Relaxed structures: F-43m ZnSe(110) on Pnma SrY2O4(001)

3 cells of ZnSe(110) on 2 of SrY2O4(001), with [1-1-2] along [010]; the film is strained by +2.6% and −1.5% in the plane and −0.1% along its normal. The learned potential PET-MAD placed the film on the substrate, for up to three pairs of terminations. DFT then relaxed up to 6 Å on each side of the interface, with the rest of the substrate held and the rest of the film rigid, and the same atoms of each slab alone.

The interface (64 O, 30 Se, 16 Sr, 32 Y and 30 Zn atoms), relaxed in r2SCAN+rVV10:
172
Lattice="6.8076 0 0 0 10.0304 0 0 0 56" pbc="T T F"
O 0.852 9.714 6.739
O 4.256 9.714 6.739
O 2.553 2.806 7.325
O 5.957 2.806 7.325
Sr 0.849 7.52 7.493
Sr 4.253 7.52 7.493
Y 2.554 0.623 7.667
Y 5.958 0.623 7.667
Y 0.851 3.994 7.878
Y 4.255 3.994 7.878
O 2.548 5.667 7.974
O 5.952 5.667 7.974
O 2.552 8.536 8.996
O 5.956 8.536 8.996
O 0.85 1.187 9.36
O 4.254 1.187 9.36
O 0.85 4.256 10.023
O 4.254 4.256 10.023
Y 2.552 5.8 10.421
Y 5.956 5.8 10.421
Y 0.851 9.237 10.431
Y 4.255 9.237 10.431
Sr 2.552 2.4 10.813
Sr 5.956 2.4 10.813
O 0.849 7.079 11.223
O 4.253 7.079 11.223
O 2.553 9.882 11.665
O 5.957 9.882 11.665
O 2.553 4.866 12.463
O 5.957 4.866 12.463
O 0.851 2.122 12.948
O 4.255 2.122 12.948
Sr 2.553 7.5 13.253
Sr 5.957 7.5 13.253
Y 2.553 0.778 13.707
Y 5.957 0.778 13.707
Y 0.851 4.243 13.721
Y 4.255 4.243 13.721
O 0.851 9.28 14.114
O 4.255 9.28 14.114
O 0.851 6.284 14.804
O 4.255 6.284 14.804
O 2.553 3.746 15.269
O 5.957 3.746 15.269
O 2.553 0.751 15.958
O 5.957 0.751 15.958
Y 2.553 5.788 16.351
Y 5.957 5.788 16.351
Y 0.851 9.252 16.365
Y 4.255 9.252 16.365
Sr 0.851 2.53 16.819
Sr 4.255 2.53 16.819
O 2.553 7.908 17.124
O 5.957 7.908 17.124
O 0.851 5.164 17.609
O 4.255 5.164 17.609
O 0.851 0.149 18.407
O 4.255 0.149 18.407
O 2.553 2.893 18.893
O 5.957 2.893 18.893
Sr 0.851 7.545 19.197
Sr 4.255 7.545 19.197
Y 2.553 0.772 19.666
Y 5.957 0.772 19.666
Y 0.851 4.237 19.651
Y 4.255 4.237 19.651
O 2.553 5.766 20.058
O 5.957 5.766 20.058
O 2.553 8.762 20.748
O 5.957 8.762 20.748
O 0.851 1.269 21.213
O 4.255 1.269 21.213
O 0.851 4.264 21.903
O 4.255 4.264 21.903
Y 2.553 5.794 22.309
Y 5.957 5.794 22.309
Y 0.851 9.258 22.295
Y 4.255 9.258 22.295
Sr 2.553 2.485 22.764
Sr 5.957 2.485 22.764
O 0.851 7.137 23.068
O 4.255 7.137 23.068
O 2.553 9.882 23.553
O 5.957 9.882 23.553
O 2.547 4.834 24.323
O 5.954 4.791 24.291
O 0.868 2.076 24.818
O 4.233 2.07 24.814
Sr 5.953 7.473 25.095
Sr 2.561 7.456 25.266
Y 2.549 0.768 25.578
Y 5.956 0.803 25.593
Y 0.842 4.221 25.561
Y 4.252 4.217 25.554
O 0.837 9.271 26.013
O 4.268 9.308 26.024
O 0.785 6.214 26.632
O 4.312 6.202 26.573
O 2.533 3.64 27.092
O 5.963 3.614 27.053
O 5.996 0.703 27.867
O 2.521 0.699 28.069
Y 5.916 5.733 28.186
O 2.588 7.881 28.196
Y 0.847 9.091 28.164
Y 4.24 9.214 28.188
Y 2.535 5.708 28.262
Sr 0.845 2.495 28.591
Sr 4.283 2.642 28.64
O 5.872 7.89 28.972
O 4.261 4.96 29.192
O 0.753 4.739 29.34
Zn 5.885 7.958 31.015
Se 5.583 0.436 31.092
Zn 1.019 4.792 31.245
Se 1.342 7.204 31.218
Se 3.078 3.374 31.392
Zn 3.514 1.173 32.01
Se 4.565 7.007 33.012
Se 6.647 3.693 33.125
Zn 4.364 4.535 33.114
Zn 6.633 1.233 33.206
Zn 2.253 7.736 33.326
Se 2.018 0.158 33.459
Zn 5.539 7.812 35.131
Se 5.524 0.292 35.188
Se 3.282 3.685 35.188
Zn 0.969 4.47 35.17
Se 1.016 6.926 35.243
Zn 3.274 1.237 35.277
Se 2.141 0.291 37.191
Zn 6.669 1.16 37.192
Se 6.679 3.635 37.191
Zn 4.399 4.503 37.192
Se 4.41 6.978 37.191
Zn 2.13 7.847 37.192
Se 5.545 0.291 39.185
Zn 3.265 1.16 39.186
Se 3.276 3.635 39.185
Zn 0.996 4.503 39.186
Se 1.006 6.978 39.185
Zn 5.534 7.847 39.186
Se 2.141 0.291 41.179
Zn 6.669 1.16 41.179
Se 6.679 3.635 41.179
Zn 4.399 4.503 41.179
Se 4.41 6.978 41.179
Zn 2.13 7.847 41.179
Se 5.545 0.291 43.172
Zn 3.265 1.16 43.173
Se 3.276 3.635 43.172
Zn 0.996 4.503 43.173
Se 1.006 6.978 43.172
Zn 5.534 7.847 43.173
Zn 6.676 1.168 45.14
Zn 4.407 4.511 45.14
Zn 2.138 7.855 45.14
Se 2.154 0.301 45.18
Se 6.693 3.644 45.18
Se 4.423 6.988 45.18
Se 5.546 0.289 47.138
Se 3.277 3.632 47.138
Se 1.008 6.976 47.138
Zn 3.262 1.15 47.228
Zn 0.993 4.494 47.228
Zn 5.531 7.837 47.228
Zn 0.189 1.424 48.67
Zn 4.727 4.768 48.67
Zn 2.458 8.111 48.67
Se 2.237 0.374 49.293
Se 6.775 3.717 49.293
Se 4.506 7.061 49.293

The strained slab of F-43m ZnSe(110) alone (30 Se and 30 Zn atoms), relaxed in r2SCAN+rVV10:
60
Lattice="6.8076 0 0 0 10.0304 0 0 0 32" pbc="T T F"
Se 5.63 0.364 6.89
Se 3.361 3.708 6.891
Se 1.09 7.051 6.888
Zn 3.581 1.413 7.508
Zn 1.312 4.758 7.51
Zn 5.852 8.101 7.51
Se 2.131 0.284 9.044
Zn 6.654 1.149 8.952
Se 6.669 3.629 9.046
Zn 4.384 4.49 8.953
Se 4.401 6.972 9.045
Zn 2.115 7.832 8.95
Se 5.545 0.302 11.002
Zn 3.259 1.166 11.041
Se 3.275 3.643 11.002
Zn 0.99 4.512 11.043
Se 1.007 6.988 11.002
Zn 5.528 7.855 11.042
Se 2.124 0.292 13.01
Zn 6.652 1.16 13.011
Se 6.662 3.635 13.01
Zn 4.382 4.504 13.011
Se 4.393 6.979 13.01
Zn 2.113 7.847 13.011
Se 5.528 0.292 15.004
Zn 3.248 1.16 15.005
Se 3.259 3.635 15.004
Zn 0.979 4.504 15.005
Se 0.989 6.979 15.004
Zn 5.517 7.847 15.005
Se 2.124 0.292 16.997
Zn 6.652 1.16 16.998
Se 6.662 3.635 16.997
Zn 4.382 4.504 16.998
Se 4.393 6.979 16.997
Zn 2.113 7.847 16.998
Se 5.528 0.292 18.991
Zn 3.248 1.16 18.992
Se 3.259 3.635 18.991
Zn 0.979 4.504 18.992
Se 0.989 6.979 18.991
Zn 5.517 7.847 18.992
Se 2.137 0.301 20.999
Zn 6.659 1.168 20.959
Se 6.676 3.645 20.999
Zn 4.39 4.512 20.959
Se 4.406 6.988 20.999
Zn 2.121 7.855 20.959
Se 5.529 0.289 22.957
Zn 3.245 1.151 23.047
Se 3.26 3.633 22.957
Zn 0.976 4.494 23.047
Se 0.991 6.976 22.957
Zn 5.514 7.838 23.047
Zn 0.172 1.425 24.489
Zn 4.71 4.768 24.489
Zn 2.441 8.112 24.489
Se 2.22 0.374 25.111
Se 6.758 3.718 25.111
Se 4.489 7.061 25.111
